Relaxed point defects in In5As3Se3 (Pmm2)

Each is one defect in a periodic cell, named by the atoms that it adds and removes. Nearby atoms may have rearranged, and its site needn't be the most stable one. Unless it was free, the lattice is the bulk crystal's, which may come from another functional.

One Se vacancy (As15In25Se14, charge +2), relaxed in r2SCAN+rVV10:
54
Lattice="8.4422 0 -5.9926 0 12.622 0 4.2211 0 11.9853" pbc="T T T"
In 8.435 4.365 -5.986
As 6.341 12.619 -4.457
Se 6.332 4.464 -4.349
Se 6.334 8.149 -4.339
In 6.246 2.201 -3.041
In 6.247 10.418 -3.04
As 8.445 2.17 -1.586
As 8.444 10.45 -1.582
As 4.195 2.189 -1.451
Se 4.704 6.308 -1.53
As 4.194 10.423 -1.449
In 8.442 0.001 -0.053
In 0.012 -0.001 0.006
In 4.232 4.36 0.013
In 4.222 8.252 0.016
In 4.225 12.618 -0.026
In 8.452 3.834 0.359
In 8.446 8.783 0.361
As 10.524 0.003 1.529
As 2.128 12.62 1.528
As 6.34 12.621 1.513
Se 2.126 4.464 1.635
Se 2.116 8.16 1.639
Se 6.343 4.423 1.723
Se 10.55 4.434 1.73
Se 6.333 8.203 1.729
Se 10.547 8.196 1.736
In 2.201 2.201 2.949
In 2.2 10.42 2.954
In 6.332 2.121 3.07
In 10.561 2.133 3.079
In 6.332 10.501 3.078
In 10.558 10.496 3.081
Se 8.301 6.301 4.402
Se 3.79 6.306 4.469
As 4.218 2.185 4.582
As 8.441 2.178 4.586
As 4.217 10.431 4.588
As 8.442 10.427 4.596
In 4.242 4.369 6.036
In 8.424 4.375 6.025
In 4.239 8.245 6.039
In 8.424 8.224 6.032
In 12.646 8.251 5.999
In 4.214 12.62 6.018
In 8.439 12.616 6.013
As 6.326 0 7.537
Se 6.321 4.47 7.673
Se 6.317 8.15 7.677
In 6.315 2.188 8.978
In 6.312 10.434 8.98
Se 4.364 6.308 10.383
As 4.241 2.177 10.555
As 4.237 10.442 10.559

One Se vacancy (As15In25Se14, charge -2), relaxed in r2SCAN+rVV10:
54
Lattice="8.4422 0 -5.9926 0 12.622 0 4.2211 0 11.9853" pbc="T T T"
In 8.451 4.335 -5.962
In 8.449 8.288 -5.964
Se 6.328 8.193 -4.354
As 6.341 12.618 -4.422
Se 6.335 4.408 -4.337
In 6.403 2.158 -2.922
In 6.397 10.431 -2.938
Se 4.488 6.307 -1.514
As 4.227 2.188 -1.437
As 4.231 10.43 -1.441
As 8.437 2.36 -1.32
As 8.425 10.136 -1.332
In 8.408 4.852 -0.174
In 8.444 12.56 -0.238
In 8.474 7.757 0.024
In 4.225 12.617 0.027
In 0.034 0.01 0.052
In 4.257 4.341 0.094
In 4.254 8.276 0.086
As 10.489 0.003 1.491
As 6.387 12.617 1.484
As 2.129 0.001 1.602
Se 2.096 4.409 1.666
Se 6.271 4.443 1.748
Se 10.581 4.422 1.707
Se 2.096 8.205 1.66
Se 6.278 8.207 1.742
Se 10.642 8.209 1.783
In 6.328 2.16 2.956
In 10.542 2.166 2.962
In 6.304 10.475 2.989
In 10.558 10.489 2.992
In 2.052 2.172 3.096
In 2.035 10.436 3.084
Se 8.358 6.309 4.419
As 8.437 2.174 4.527
Se 3.951 6.321 4.51
As 8.432 10.458 4.532
As 4.236 2.181 4.553
As 4.208 10.445 4.564
In 4.19 0.005 6.008
In 8.46 0.007 5.998
In 8.451 4.339 6.01
In 8.445 8.283 6.002
In 4.185 4.329 6.076
In 4.196 8.296 6.088
As 6.331 0.007 7.527
Se 6.352 4.432 7.655
Se 6.36 8.203 7.658
In 6.338 2.175 9.015
In 6.338 10.46 9.017
Se 4.287 6.311 10.437
As 4.211 2.163 10.538
As 4.224 10.473 10.557

One As vacancy (As14In25Se15, charge -3), relaxed in r2SCAN+rVV10:
54
Lattice="8.4422 0 -5.9926 0 12.622 0 4.2211 0 11.9853" pbc="T T T"
As 6.698 0.012 -4.55
Se 6.35 4.399 -4.39
Se 6.379 8.232 -4.376
In 6.374 2.124 -3.005
In 6.4 10.518 -3.005
Se 4.383 6.311 -1.551
As 4.233 2.205 -1.522
As 4.255 10.424 -1.523
As 8.442 2.229 -1.386
Se 8.529 6.32 -1.4
As 8.463 10.4 -1.378
In 3.832 0 -0.086
In 8.332 0.003 0
In 4.17 4.337 0.026
In 4.2 8.291 0.022
In 8.378 4.328 0.158
In 8.408 8.307 0.17
In 1.135 0 0.839
As 6.105 12.615 1.439
As 10.508 0.005 1.555
Se 2.116 8.106 1.65
Se 6.246 4.402 1.749
Se 10.564 4.37 1.73
Se 2.079 4.523 1.652
Se 10.588 8.27 1.747
Se 6.272 8.212 1.75
In 1.899 2.045 2.711
In 1.927 10.59 2.716
In 6.252 2.086 3.023
In 6.268 10.524 3.028
In 10.649 2.116 3.124
In 10.669 10.527 3.14
As 4.04 2.121 4.418
Se 4.186 6.308 4.44
As 4.064 10.48 4.432
As 8.417 2.138 4.537
Se 8.383 6.312 4.475
As 8.434 10.48 4.545
In 4.126 4.275 5.957
In 8.423 4.31 6.036
In 4.153 8.328 5.975
In 8.454 8.306 6.047
In 4.195 12.615 5.964
In 8.612 0.001 6.086
As 6.369 0.002 7.498
Se 6.251 4.369 7.589
Se 6.279 8.248 7.604
In 6.243 2.164 9.052
In 6.265 10.46 9.054
Se 4.205 6.319 10.345
As 4.275 1.938 10.765
As 4.302 10.69 10.777
In 4.256 4.312 11.906
In 4.286 8.313 11.917

One As vacancy (As14In25Se15, charge +1), loosely relaxed in r2SCAN+rVV10:
54
Lattice="8.4422 0 -5.9926 0 12.622 0 4.2211 0 11.9853" pbc="T T T"
In 8.43 8.198 -5.943
As 6.478 12.602 -4.478
Se 6.282 4.37 -4.257
Se 6.31 8.179 -4.301
In 6.329 10.467 -2.97
In 6.278 2.092 -2.93
Se 4.335 6.229 -1.604
As 8.575 10.519 -1.638
Se 8.56 6.241 -1.505
As 4.188 10.396 -1.447
As 4.156 2.012 -1.32
As 8.35 2.266 -1.319
In 8.555 8.34 -0.081
In 4.272 4.284 0.005
In 4.248 8.191 -0.014
In 8.37 12.588 -0.039
In 3.836 12.439 0.201
In 0.353 12.477 0.181
In 8.411 4.427 0.259
As 6.187 0.002 1.491
Se 6.43 8.264 1.544
As 10.5 12.603 1.53
Se 2.091 4.58 1.552
Se 10.59 8.228 1.626
Se 2.141 8.304 1.648
Se 10.596 4.393 1.816
Se 6.255 4.488 1.783
In 2.136 10.794 2.549
In 6.317 2.163 2.996
In 6.369 10.471 2.98
In 10.565 10.463 3.031
In 10.583 2.079 3.097
In 2.091 2.874 3.44
As 4.133 10.531 4.338
Se 8.452 6.25 4.438
Se 4.227 6.252 4.435
As 8.421 2.144 4.568
As 8.453 10.398 4.558
As 4.277 2.246 4.652
In 4.137 8.343 5.864
In 12.553 4.287 6.027
In 8.436 8.209 6.03
In 4.184 12.583 5.968
In 8.5 12.581 5.992
In 8.415 4.32 6.065
In 4.284 4.432 6.195
Se 6.232 8.203 7.53
As 6.34 12.597 7.502
Se 6.386 4.449 7.795
In 6.329 2.136 9.034
In 6.317 10.388 8.964
Se 4.211 6.245 10.426
As 4.252 10.399 10.579
As 4.275 2.037 10.663

One As vacancy (As14In25Se15, charge -1), relaxed in r2SCAN+rVV10:
54
Lattice="8.4422 0 -5.9926 0 12.622 0 4.2211 0 11.9853" pbc="T T T"
As 6.347 0.048 -4.4
Se 6.426 8.2 -4.268
Se 6.189 4.317 -4.239
In 6.454 10.486 -2.962
In 6.125 2.077 -2.741
As 8.768 10.577 -1.73
Se 4.311 6.117 -1.577
Se 8.582 6.378 -1.524
As 4.309 10.377 -1.466
As 8.366 2.263 -1.409
As 3.993 1.915 -1.146
In 8.457 0.004 -0.09
In 4.307 8.153 -0.067
In 8.662 8.462 -0.082
In 4.073 4.245 0.116
In 8.354 4.435 0.088
In 0.106 8.387 0.07
In 3.905 12.224 0.399
In 0.317 0.405 0.506
Se 6.513 8.28 1.504
As 6.326 12.553 1.475
As 10.559 12.613 1.527
Se 2.253 8.147 1.648
Se 6.236 4.415 1.71
Se 10.53 4.414 1.653
Se 1.969 4.515 1.723
Se 10.655 8.332 1.713
In 2.48 10.66 2.519
In 1.718 1.998 2.606
In 6.228 2.095 2.963
In 10.477 2.154 3.009
In 6.471 10.44 3.026
In 10.741 10.569 3.176
As 3.943 2.04 4.267
Se 4.3 6.279 4.427
As 8.337 2.167 4.529
Se 8.421 6.307 4.516
As 4.297 10.393 4.479
As 8.554 10.413 4.61
In 4.068 4.198 5.863
In 4.214 12.603 5.903
In 8.465 0.007 6.011
In 4.283 8.244 6.03
In 8.356 4.312 6.071
In 12.541 4.454 6.055
In 8.514 8.254 6.131
As 6.309 0.028 7.515
Se 6.165 4.306 7.58
Se 6.351 8.23 7.718
In 6.245 2.154 9.097
In 6.354 10.505 9.064
Se 4.119 6.428 10.457
As 4.111 2.239 10.61
As 4.39 10.743 10.831

One As vacancy (As14In25Se15, charge -2, atomic moments summing to 0.6 μB), relaxed in r2SCAN+rVV10:
54
Lattice="8.4422 0 -5.9926 0 12.622 0 4.2211 0 11.9853" pbc="T T T"
As 6.621 0.013 -4.493
Se 6.331 4.378 -4.33
Se 6.359 8.221 -4.347
In 6.367 10.499 -2.984
In 6.337 2.112 -2.927
Se 4.374 6.281 -1.573
As 4.214 10.426 -1.495
As 8.507 10.436 -1.472
As 4.178 2.151 -1.426
As 8.459 2.234 -1.394
Se 8.553 6.312 -1.426
In 8.368 0.002 -0.029
In 4.17 4.341 0.047
In 4.214 8.261 0
In 3.892 12.561 0.044
In 8.461 8.328 0.101
In 8.414 4.339 0.16
In 0.934 0.074 0.795
As 6.174 12.614 1.474
As 10.527 12.614 1.54
Se 2.121 8.107 1.628
Se 6.272 4.42 1.734
Se 10.59 4.361 1.742
Se 2.076 4.571 1.669
Se 6.32 8.227 1.681
Se 10.592 8.268 1.726
In 2.008 10.586 2.625
In 1.899 2.089 2.671
In 6.272 2.119 3.027
In 6.301 10.496 3.026
In 10.639 2.092 3.119
In 10.663 10.521 3.127
As 4.041 2.127 4.389
Se 4.214 6.304 4.431
As 4.081 10.479 4.4
As 8.426 2.154 4.549
Se 8.385 6.305 4.488
As 8.448 10.458 4.554
In 4.201 0 5.931
In 4.137 4.275 5.953
In 4.158 8.323 5.962
In 8.43 4.32 6.063
In 8.444 8.291 6.063
In 8.586 12.62 6.054
As 6.36 0.007 7.49
Se 6.251 4.37 7.607
Se 6.263 8.253 7.612
In 6.249 2.16 9.048
In 6.242 10.471 9.044
Se 4.149 6.306 10.373
As 4.276 1.97 10.762
As 4.285 10.683 10.777
In 4.255 8.31 11.929
In 4.236 4.324 11.958

One In vacancy (As15In24Se15, charge -3), loosely relaxed in r2SCAN+rVV10:
54
Lattice="8.4422 0 -5.9926 0 12.622 0 4.2211 0 11.9853" pbc="T T T"
As 6.727 0.005 -4.739
Se 6.342 4.381 -4.304
Se 6.34 8.243 -4.301
In 6.318 2.006 -3.087
In 6.321 10.622 -3.092
As 4.232 2.137 -1.473
As 8.441 2.165 -1.49
Se 4.287 6.306 -1.525
Se 8.483 6.315 -1.498
As 4.236 10.478 -1.475
As 8.438 10.456 -1.483
In 8.464 0.001 -0.003
In 4.215 4.298 0.024
In 8.454 4.299 0.039
In 4.212 8.316 0.022
In 8.451 8.325 0.05
In 4.063 12.617 0.085
As 1.717 12.612 1.247
As 6.302 0.004 1.507
As 10.559 0.009 1.582
Se 2.116 4.37 1.656
Se 6.339 4.386 1.671
Se 10.558 4.385 1.685
Se 2.116 8.245 1.657
Se 6.333 8.239 1.677
Se 10.559 8.26 1.696
In 2.096 2.006 2.882
In 2.098 10.606 2.891
In 6.342 2.133 3.048
In 6.34 10.496 3.049
In 10.688 2.161 3.141
In 10.691 10.485 3.151
As 4.176 2.154 4.523
Se 4.208 6.312 4.462
Se 8.387 6.313 4.512
As 4.178 10.464 4.53
As 8.458 2.156 4.572
As 8.456 10.47 4.574
In 4.251 0 6.042
In 4.212 4.32 6.03
In 4.211 8.297 6.038
In 8.58 0.001 6.132
In 8.451 4.315 6.077
In 8.45 8.31 6.079
As 6.37 0.007 7.575
Se 6.302 4.378 7.675
Se 6.301 8.26 7.681
In 6.194 2.15 9.14
In 6.195 10.488 9.146
Se 4.227 6.311 10.456
As 4.213 1.873 10.822
As 4.217 10.757 10.839
In 4.214 4.244 11.942
In 4.212 8.377 11.945

One interstitial Se atom (As15In25Se16, charge -2), loosely relaxed in r2SCAN+rVV10:
56
Lattice="8.4422 0 -5.9926 0 12.622 0 4.2211 0 11.9853" pbc="T T T"
In 8.426 0.057 -5.921
As 6.313 12.611 -4.384
Se 6.297 8.199 -4.33
Se 6.327 4.34 -4.242
In 6.318 2.158 -2.901
In 6.31 10.417 -2.935
Se 4.752 6.17 -1.478
Se 8.379 6.309 -1.544
As 4.194 2.116 -1.38
As 8.462 2.156 -1.412
As 4.194 10.359 -1.384
As 8.44 10.405 -1.413
In 8.443 4.342 0.045
In 4.062 8.112 0.023
In 8.451 12.595 0.007
In 4.201 4.28 0.124
In 8.469 8.235 0.088
In 4.191 12.548 0.052
As 6.343 12.597 1.547
As 10.567 12.604 1.533
Se 2.049 4.337 1.63
Se 10.567 4.324 1.634
Se 6.288 8.226 1.616
Se 10.66 8.229 1.573
As 2.101 12.579 1.613
Se 6.35 4.372 1.722
Se 2.034 8.248 1.705
In 6.382 2.122 3.047
In 10.55 2.129 3.045
In 2.133 2.171 3.029
In 6.353 10.422 3.016
In 10.571 10.422 2.971
In 2.159 10.406 3.101
Se 3.592 6.096 4.467
As 8.479 10.526 4.546
As 4.252 2.056 4.556
As 8.462 2.303 4.602
As 4.293 10.307 4.609
Se 10.562 6.033 4.689
Se 7.084 6.643 4.727
In 12.487 4.606 5.813
In 8.59 4.702 5.832
In 4.527 7.987 5.897
In 12.534 8.159 5.895
In 8.456 0.092 6.019
In 4.273 4.226 6.031
In 8.432 8.358 6.03
In 4.265 12.513 6.025
As 6.349 0.03 7.583
Se 6.382 4.392 7.598
Se 6.377 8.313 7.78
In 6.321 2.228 9.03
In 6.279 10.523 9.107
As 4.213 2.242 10.58
As 4.152 10.482 10.61
Se 5.591 6.471 10.733

One interstitial As atom (As16In25Se15, charge +1), loosely relaxed in r2SCAN+rVV10:
56
Lattice="8.4422 0 -5.9926 0 12.622 0 4.2211 0 11.9853" pbc="T T T"
In 8.417 12.606 -5.926
Se 6.244 4.433 -4.425
Se 6.254 8.168 -4.426
As 6.301 12.607 -4.412
In 6.318 2.194 -3.007
In 6.329 10.402 -2.999
As 7.165 6.308 -1.732
As 4.212 2.184 -1.454
As 8.412 2.207 -1.452
As 4.216 10.426 -1.455
Se 4.703 6.306 -1.369
As 8.42 10.399 -1.441
In 8.37 4.473 -0.09
In 8.37 8.131 -0.085
In 4.207 12.616 -0.014
In 8.417 12.618 -0.026
In 4.285 4.21 0.189
In 4.288 8.401 0.188
As 6.303 12.62 1.525
Se 2.094 4.426 1.637
Se 2.098 8.185 1.635
As 2.116 12.61 1.552
As 10.491 12.619 1.56
Se 10.429 4.401 1.745
Se 10.434 8.206 1.738
Se 6.344 4.394 1.778
Se 6.347 8.228 1.776
In 2.082 2.17 3.019
In 2.09 10.434 3.032
In 6.308 10.499 3.05
In 10.493 10.459 3.042
In 6.307 2.12 3.05
In 10.494 2.153 3.051
Se 7.706 6.294 4.504
As 8.394 2.137 4.593
As 4.18 2.177 4.579
Se 4.209 6.296 4.582
As 4.19 10.419 4.591
As 8.396 10.459 4.591
Se 1.741 6.29 4.702
In 8.292 4.32 6.019
In 12.634 4.336 5.991
In 8.305 8.273 6.011
In 12.641 8.265 5.987
In 4.16 12.613 6.028
In 8.41 12.608 6.062
In 4.136 4.216 6.231
In 4.155 8.373 6.237
As 6.282 12.613 7.562
Se 6.274 4.405 7.769
Se 6.294 8.188 7.774
In 6.275 2.132 9.068
In 6.281 10.467 9.061
Se 4.352 6.298 10.399
As 4.164 2.137 10.581
As 4.166 10.458 10.57

One interstitial As atom (As16In25Se15, charge +3), loosely relaxed in r2SCAN+rVV10:
56
Lattice="8.4422 0 -5.9926 0 12.622 0 4.2211 0 11.9853" pbc="T T T"
Se 6.367 4.299 -4.381
Se 6.348 8.286 -4.385
As 6.394 12.589 -4.384
In 6.342 2.091 -2.868
In 6.397 10.48 -2.843
In 6.491 6.288 -2.581
Se 8.715 6.15 -1.465
Se 4.132 6.286 -1.481
As 4.215 2.118 -1.403
As 8.528 2.169 -1.425
As 8.513 10.306 -1.36
As 4.237 10.403 -1.397
In 8.524 12.514 0.017
In 4.348 4.209 0.126
In 0.233 4.338 0.082
In 8.503 8.144 0.143
In 0.17 8.232 0.06
In 0.065 12.561 0.073
In 4.24 12.565 0.089
In 4.306 8.348 0.193
As 8.485 2.963 0.893
Se 10.377 4.345 1.624
Se 6.571 4.371 1.62
As 2.138 12.588 1.639
As 6.385 12.597 1.555
As 10.589 12.593 1.645
Se 2.286 4.468 1.776
Se 2.193 8.125 1.755
Se 6.39 8.09 1.765
Se 10.602 8.09 1.757
In 6.384 10.428 3.037
In 6.353 2.088 3.136
In 2.257 2.17 3.05
In 2.177 10.399 3.098
In 10.581 10.372 3.059
In 10.636 2.141 3.178
Se 4.144 6.272 4.453
Se 8.658 6.269 4.455
As 4.292 10.379 4.607
As 8.474 10.414 4.6
As 4.267 2.111 4.673
As 8.477 2.136 4.659
In 4.182 4.326 6.041
In 8.266 4.35 6.022
In 8.298 8.224 5.997
In 4.232 8.216 6.084
In 4.243 12.523 6.092
In 8.476 12.566 6.087
As 6.368 12.564 7.596
Se 6.256 4.445 7.733
Se 6.334 8.1 7.732
In 6.34 2.139 9.004
In 6.346 10.385 9.046
Se 4.422 6.267 10.46
As 4.251 10.397 10.598
As 4.318 2.148 10.653

One interstitial As atom (As16In25Se15, charge -1), loosely relaxed in r2SCAN+rVV10:
56
Lattice="8.4422 0 -5.9926 0 12.622 0 4.2211 0 11.9853" pbc="T T T"
As 6.44 12.588 -4.461
Se 6.456 8.188 -4.256
Se 6.458 4.364 -4.249
In 6.449 10.446 -2.953
In 6.46 2.104 -2.947
Se 3.865 6.267 -1.546
Se 7.832 6.26 -1.467
As 4.31 10.423 -1.459
As 4.326 2.136 -1.443
As 8.589 2.154 -1.439
As 8.576 10.394 -1.442
In 4.357 4.327 0.01
In 8.666 4.361 0.016
In 0.086 8.235 0.045
In 4.332 8.234 -0.015
In 8.647 8.182 -0.004
In 0.125 12.578 0.007
In 4.353 12.586 0.011
In 8.612 12.586 -0.003
In 0.089 4.312 0.054
As 2.239 12.585 1.538
As 6.482 12.591 1.517
Se 6.47 4.312 1.591
Se 2.214 4.393 1.64
Se 2.208 8.166 1.631
Se 6.451 8.25 1.561
Se 10.717 8.235 1.616
As 10.672 12.587 1.587
Se 10.721 4.321 1.651
In 2.235 2.148 2.996
In 6.449 2.118 3.015
In 10.625 2.15 3.044
In 2.231 10.404 3.002
In 6.437 10.434 3
In 10.607 10.391 3.031
Se 6.101 6.275 4.422
As 8.559 6.273 4.379
As 4.338 2.176 4.543
As 4.339 10.385 4.545
As 8.527 2.155 4.601
As 8.516 10.387 4.592
Se 2.889 6.27 4.743
In 4.468 4.497 5.821
In 4.475 8.06 5.805
In 4.313 12.596 5.997
In 8.534 12.581 5.989
In 8.573 4.341 6.11
In 8.569 8.206 6.104
As 6.425 12.6 7.531
Se 6.42 4.389 7.695
Se 6.415 8.177 7.691
In 6.426 2.143 9.012
In 6.409 10.428 8.994
Se 3.837 6.268 10.481
As 4.305 10.399 10.545
As 4.319 2.142 10.559

One interstitial As atom (As16In25Se15, charge -3), loosely relaxed in r2SCAN+rVV10:
56
Lattice="8.4422 0 -5.9926 0 12.622 0 4.2211 0 11.9853" pbc="T T T"
In 8.401 8.218 -5.893
Se 6.256 8.206 -4.305
Se 6.679 4.43 -4.082
In 6.321 2.038 -3.04
In 6.291 10.493 -3.008
Se 8.327 6.293 -1.663
As 4.157 2.096 -1.577
Se 4.135 6.206 -1.562
As 4.118 10.289 -1.563
As 8.446 2.031 -1.53
As 8.455 10.4 -1.524
In 4.158 12.504 -0.179
In 8.63 4.266 -0.135
In 4.359 4.198 -0.012
In 4.259 8.183 0.007
In 8.466 8.216 -0.05
In 8.656 12.531 0.025
In 0.194 4.064 0.052
Se 10.883 4.169 1.086
As 6.319 12.348 1.237
As 2.06 12.512 1.377
Se 6.48 4.197 1.535
Se 6.371 8.067 1.614
Se 10.558 8.101 1.589
As 10.616 0.217 1.696
Se 2.273 4.306 1.661
Se 2.142 8.103 1.653
In 6.404 1.816 2.789
In 10.547 10.479 2.79
In 2.122 10.398 2.928
In 6.282 10.354 2.934
In 2.14 1.99 2.957
In 10.34 4.364 3.734
As 8.772 1.906 3.856
Se 4.374 6.251 4.227
As 4.298 2.004 4.365
As 8.44 10.459 4.394
As 4.198 10.373 4.515
Se 8.34 6.312 4.733
As 7.361 2.724 5.742
In 4.962 4.239 5.718
In 8.411 0.09 5.762
In 4.21 8.129 5.897
In 8.391 8.467 6.026
In 4.165 12.57 6.018
In 8.536 4.709 6.768
As 10.509 12.57 7.378
As 6.354 12.544 7.486
Se 6.256 8.153 7.616
Se 6.142 4.728 8.142
In 6.172 2.182 8.926
In 6.155 10.401 8.948
As 3.937 2.147 10.33
As 4.088 10.329 10.533
Se 4.159 6.193 10.563
In 4.179 0.01 11.789

One interstitial As atom (As16In25Se15, charge -2, atomic moments summing to 0.6 μB), loosely relaxed in r2SCAN+rVV10:
56
Lattice="8.4422 0 -5.9926 0 12.622 0 4.2211 0 11.9853" pbc="T T T"
In 8.368 8.19 -5.935
Se 6.258 8.17 -4.325
Se 6.691 4.415 -4.078
In 6.336 2.028 -3.014
In 6.298 10.472 -3.013
Se 8.306 6.306 -1.662
As 4.151 2.091 -1.583
Se 4.037 6.21 -1.569
As 4.141 10.304 -1.551
As 8.46 2.039 -1.505
As 8.451 10.416 -1.511
In 4.18 12.515 -0.156
In 8.564 4.286 -0.129
In 4.322 4.203 -0.031
In 4.248 8.19 -0.002
In 8.461 8.229 -0.048
In 0.216 4.003 0.082
In 8.656 12.542 0.051
Se 10.839 4.222 1.106
As 6.329 12.404 1.29
As 2.068 12.532 1.38
Se 6.44 4.277 1.529
Se 2.105 8.094 1.612
Se 6.361 8.09 1.606
Se 10.561 8.133 1.592
As 10.63 0.266 1.709
Se 2.268 4.32 1.676
In 6.457 1.92 2.786
In 10.554 10.517 2.777
In 2.089 10.389 2.902
In 6.263 10.372 2.938
In 2.155 2.004 2.979
In 10.36 4.4 3.692
As 8.864 1.989 3.858
Se 4.42 6.248 4.244
As 4.331 2.013 4.374
As 8.439 10.476 4.384
As 4.167 10.388 4.497
Se 8.389 6.167 4.725
In 4.944 4.234 5.735
In 8.441 0.101 5.809
As 7.359 2.667 5.754
In 4.2 8.15 5.887
In 8.449 8.423 5.959
In 4.169 12.568 6.022
In 8.514 4.64 6.86
As 10.537 12.565 7.393
Se 6.303 8.143 7.541
As 6.357 12.516 7.491
Se 6.105 4.706 8.139
In 6.161 2.153 8.931
In 6.194 10.365 8.938
As 3.91 2.129 10.322
Se 4.082 6.102 10.531
As 4.106 10.3 10.499
In 4.19 12.601 11.787

One interstitial In atom (As15In26Se15, charge +3), relaxed in r2SCAN+rVV10:
56
Lattice="8.4422 0 -5.9926 0 12.622 0 4.2211 0 11.9853" pbc="T T T"
In 8.462 12.59 -5.926
In 8.458 4.195 -5.829
In 8.444 8.361 -5.81
As 6.309 12.593 -4.46
Se 6.344 4.453 -4.266
Se 6.329 8.115 -4.249
In 6.321 2.121 -2.958
In 6.307 10.45 -2.946
Se 8.702 6.283 -1.558
Se 4.06 6.277 -1.55
As 8.428 2.138 -1.426
As 4.227 2.155 -1.406
As 4.215 10.394 -1.39
As 8.418 10.424 -1.415
In 8.25 4.335 -0.039
In 8.237 8.223 -0.03
In 4.201 12.589 0.025
In 8.408 12.596 0.04
In 4.174 4.327 0.055
In 4.162 8.217 0.07
As 10.547 12.594 1.535
Se 10.556 4.271 1.57
Se 10.548 8.295 1.574
As 2.118 12.594 1.595
As 6.309 12.597 1.56
Se 2.102 4.443 1.736
Se 6.285 4.455 1.693
Se 6.276 8.114 1.706
Se 2.091 8.124 1.752
In 2.1 2.162 3.044
In 6.292 2.16 2.992
In 6.287 10.416 2.996
In 10.562 2.058 3.098
In 2.091 10.411 3.053
In 10.556 10.511 3.103
In 10.573 6.283 3.309
Se 4.438 6.276 4.417
As 8.407 2.15 4.542
Se 8.282 6.279 4.509
As 8.401 10.41 4.548
As 4.215 2.148 4.571
As 4.209 10.41 4.575
In 4.385 4.318 5.997
In 4.378 8.235 5.995
In 4.233 12.591 6.013
In 8.416 12.592 6.009
In 8.474 4.195 6.15
In 8.465 8.364 6.153
As 6.322 12.59 7.554
Se 6.372 4.432 7.735
Se 6.362 8.136 7.737
In 6.366 2.129 9.029
In 6.359 10.434 9.038
Se 4.419 6.284 10.504
As 4.248 2.135 10.563
As 4.24 10.42 10.574

Se in place of one In atom (As15In24Se16, charge +3), relaxed in r2SCAN+rVV10:
55
Lattice="8.4422 0 -5.9926 0 12.622 0 4.2211 0 11.9853" pbc="T T T"
Se 8.391 4.251 -5.859
In 8.418 8.223 -5.947
In 8.46 12.607 -5.907
Se 6.304 8.114 -4.368
As 6.33 12.611 -4.431
In 6.279 2.201 -3.032
In 6.325 10.395 -3.02
As 8.474 2.219 -1.574
Se 4.899 6.29 -1.6
As 4.215 10.405 -1.499
As 8.47 10.407 -1.502
As 4.23 2.18 -1.445
Se 9.348 6.331 -1.403
In 8.448 0.027 -0.082
In 4.315 8.233 -0.054
In 4.236 12.583 -0.055
In 4.438 4.353 -0.015
In 8.577 4.199 0.12
In 8.546 8.41 0.186
As 2.166 -0.001 1.528
As 10.546 0.041 1.508
Se 2.162 8.137 1.546
As 6.346 12.611 1.479
Se 2.377 4.483 1.589
Se 6.487 4.455 1.676
Se 6.377 8.175 1.66
Se 10.542 4.44 1.834
Se 10.551 8.252 1.883
In 2.191 2.229 2.915
In 2.13 10.403 2.927
In 6.379 2.153 2.96
In 6.379 10.456 2.993
In 10.48 2.141 3.078
In 10.509 10.586 3.107
Se 7.876 6.339 4.417
As 4.252 2.203 4.506
As 4.224 10.431 4.497
As 8.39 2.138 4.604
Se 3.34 6.335 4.613
As 8.402 10.458 4.628
In 4.225 0.007 5.96
In 8.259 4.365 5.954
In 8.363 8.24 6.03
In 8.392 12.616 6.096
In 4.11 4.212 6.159
In 4.115 8.441 6.186
As 6.257 0.059 7.598
Se 10.326 4.466 7.598
Se 6.227 4.543 7.679
Se 6.247 8.169 7.709
In 6.352 2.287 9.013
In 6.295 10.464 9.007
Se 4.108 5.975 10.546
As 4.208 2.241 10.584
As 4.21 10.428 10.572

Se in place of one In atom (As15In24Se16, charge +1), relaxed in r2SCAN+rVV10:
55
Lattice="8.4422 0 -5.9926 0 12.622 0 4.2211 0 11.9853" pbc="T T T"
In 8.446 4.41 -5.905
In 8.44 8.212 -5.898
As 6.331 0.002 -4.442
Se 6.323 4.462 -4.303
Se 6.32 8.163 -4.293
In 6.36 2.216 -2.97
In 6.363 10.411 -2.963
Se 4.214 6.313 -1.573
Se 8.461 6.31 -1.552
As 4.227 2.194 -1.455
As 4.225 10.424 -1.452
As 8.442 2.199 -1.409
As 8.444 10.424 -1.403
In 4.225 0 -0.051
Se 0.019 0.005 0.023
In 8.437 0.003 0.012
In 4.245 4.371 0.038
In 4.243 8.251 0.046
In 8.45 4.378 0.072
In 8.452 8.239 0.076
As 6.307 0.002 1.536
As 10.563 0 1.539
As 2.114 0.015 1.558
Se 10.564 4.44 1.699
Se 2.13 4.468 1.68
Se 6.33 4.453 1.69
Se 2.128 8.177 1.688
Se 6.333 8.175 1.694
Se 10.568 8.18 1.701
In 2.09 2.237 3.036
In 6.317 2.185 3.001
In 10.53 2.169 3.011
In 2.088 10.415 3.032
In 6.323 10.443 3.003
In 10.537 10.452 3.012
Se 4.242 6.304 4.425
Se 8.461 6.301 4.444
As 8.425 2.202 4.55
As 4.215 10.444 4.548
As 4.216 2.183 4.552
As 8.431 10.408 4.551
In 8.448 12.618 5.929
In 4.235 0.001 5.988
In 4.217 4.364 6.038
In 4.207 8.258 6.024
In 8.42 4.363 6.058
In 8.425 8.244 6.055
As 6.363 12.616 7.525
Se 6.313 4.443 7.692
Se 6.305 8.181 7.674
In 6.34 2.168 8.997
In 6.343 10.443 8.996
Se 4.226 6.314 10.41
As 4.218 2.234 10.566
As 4.223 10.39 10.569
